Relaxed structures: Fm-3m PrH2(110) on Pnma Sb2Se3(101)

3 cells of PrH2(110) on 1 of Sb2Se3(101), with [1-10] along [010]; the film is strained by +1.9% and +0.5% in the plane and −0.4% along its normal. The learned potential PET-MAD placed the film on the substrate, for up to three pairs of terminations. DFT then relaxed up to 6 Å on each side of the interface, with the rest of the substrate held and the rest of the film rigid, and the same atoms of each slab alone.

The interface (36 H, 18 Pr, 24 Sb and 36 Se atoms), relaxed in r2SCAN+rVV10:
114
Lattice="3.9915 0 0 0 16.7098 0 0 0 50.4" pbc="T T F"
Se 2.996 14.915 6.909
Se 0.998 11.791 8.167
Se 0.988 8.284 8.605
Sb 1.002 14.415 8.566
Sb 2.983 6.592 9.066
Se 0.995 4.117 10.03
Sb 2.994 11.035 9.994
Sb 2.987 1.997 10.644
Se 2.996 13.41 11.004
Se 0.995 0.184 11.369
Se 2.987 6.963 11.663
Se 1.001 10.396 12.178
Sb 0.987 5.099 12.409
Se 2.994 2.97 13.039
Sb 0.998 12.845 13.055
Sb 0.998 0.626 14.019
Se 2.994 15.548 14.182
Sb 2.994 9.497 14.52
Se 2.994 12.143 14.897
Se 2.994 6.311 15.092
Se 0.998 9.389 16.313
Se 0.998 3.556 16.507
Sb 0.998 6.202 16.884
Se 0.998 0.151 17.222
Sb 2.994 15.073 17.385
Sb 2.994 2.855 18.349
Se 0.998 12.729 18.365
Sb 2.994 10.597 18.98
Se 2.994 5.293 19.256
Se 0.998 8.777 19.738
Se 2.994 15.53 20.018
Se 0.998 2.304 20.499
Sb 0.998 13.71 20.775
Sb 0.998 4.742 21.406
Se 2.994 11.578 21.39
Sb 0.998 9.234 22.37
Se 2.994 7.446 22.533
Sb 2.994 1.395 22.871
Se 2.994 4.041 23.248
Se 2.994 14.918 23.443
Se 0.998 1.286 24.664
Se 0.998 12.164 24.858
Sb 0.998 14.809 25.235
Se 0.998 8.759 25.573
Sb 2.994 6.971 25.736
Sb 2.994 11.462 26.7
Se 3.045 13.878 27.547
Sb 1.418 2.524 27.766
Se 3.47 4.649 27.751
Se 3.436 0.514 27.913
Se 1.206 10.208 28.731
Sb 1.516 14.339 30.062
Se 1.472 6.771 30.313
Se 1.469 2.732 30.411
Sb 3.436 4.906 30.388
Sb 3.471 16.427 30.378
Sb 3.175 9.765 30.494
Se 3.306 12.172 31.355
Se 1.286 9.207 32.909
Se 1.317 14.947 32.869
Pr 1.347 1.125 32.998
H 3.342 2.456 33.273
Pr 1.298 6.357 33.343
H 3.292 5.015 33.517
Pr 1.306 12.051 33.614
H 3.329 0.4 34.129
H 3.293 7.157 34.118
H 3.305 13.068 34.248
H 3.297 11.116 34.398
H 1.324 2.221 35.197
Pr 3.291 9.128 35.229
Pr 3.311 15.007 35.173
Pr 3.315 3.589 35.351
H 1.317 4.969 35.357
H 1.299 7.707 35.441
H 1.318 16.234 35.5
H 1.301 10.524 35.593
H 1.312 13.523 35.556
H 3.312 2.222 37.338
H 3.308 5.033 37.313
H 3.305 7.783 37.34
H 3.304 10.599 37.332
H 3.307 13.438 37.308
H 3.311 16.224 37.336
Pr 1.315 0.891 37.385
Pr 1.312 6.377 37.383
Pr 1.31 12.023 37.413
H 1.311 2.24 39.281
Pr 3.31 3.648 39.284
H 1.309 5.055 39.28
H 1.311 7.81 39.281
Pr 3.31 9.218 39.284
H 1.309 10.625 39.28
H 1.311 13.38 39.281
Pr 3.31 14.787 39.284
H 1.309 16.195 39.28
Pr 1.31 0.864 41.325
H 3.301 2.239 41.281
H 3.304 5.06 41.283
Pr 1.31 6.434 41.325
H 3.301 7.809 41.281
H 3.304 10.63 41.283
Pr 1.31 12.004 41.325
H 3.301 13.379 41.281
H 3.304 16.2 41.283
Pr 3.313 3.652 43.087
Pr 3.313 9.222 43.087
Pr 3.313 14.792 43.087
H 1.315 2.337 43.322
H 1.311 4.958 43.316
H 1.315 7.907 43.322
H 1.311 10.528 43.316
H 1.315 13.477 43.322
H 1.311 16.098 43.316

The strained slab of Fm-3m PrH2(110) alone (36 H and 18 Pr atoms), relaxed in r2SCAN+rVV10:
54
Lattice="3.9915 0 0 0 16.7098 0 0 0 24" pbc="T T F"
H 3.318 2.146 7.123
H 3.318 5.104 7.123
H 3.318 7.715 7.123
H 3.318 10.674 7.123
H 3.318 13.285 7.123
H 3.318 16.244 7.123
Pr 1.322 0.84 7.321
Pr 1.322 6.41 7.321
Pr 1.322 11.98 7.321
Pr 3.318 3.625 9.047
Pr 3.318 9.195 9.047
Pr 3.318 14.765 9.047
H 1.322 2.26 9.089
H 1.322 4.99 9.088
H 1.322 7.83 9.089
H 1.322 10.56 9.088
H 1.322 13.4 9.089
H 1.322 16.13 9.088
Pr 1.323 0.839 11.07
H 3.318 2.233 11.063
H 3.318 5.016 11.063
Pr 1.323 6.409 11.07
H 3.318 7.803 11.063
H 3.318 10.586 11.063
Pr 1.323 11.979 11.07
H 3.318 13.373 11.063
H 3.318 16.156 11.063
H 1.321 2.217 12.999
Pr 3.32 3.624 13.003
H 1.319 5.031 12.999
H 1.321 7.787 12.999
Pr 3.32 9.194 13.003
H 1.319 10.601 12.999
H 1.321 13.357 12.999
Pr 3.32 14.764 13.003
H 1.319 16.171 12.999
Pr 1.321 0.84 15.044
H 3.311 2.215 15
H 3.315 5.036 15.002
Pr 1.321 6.41 15.044
H 3.311 7.785 15
H 3.315 10.606 15.002
Pr 1.321 11.98 15.044
H 3.311 13.355 15
H 3.315 16.176 15.002
Pr 3.323 3.629 16.806
Pr 3.323 9.199 16.806
Pr 3.323 14.769 16.806
H 1.325 2.314 17.041
H 1.322 4.935 17.034
H 1.325 7.884 17.041
H 1.322 10.505 17.034
H 1.325 13.454 17.041
H 1.322 16.075 17.034
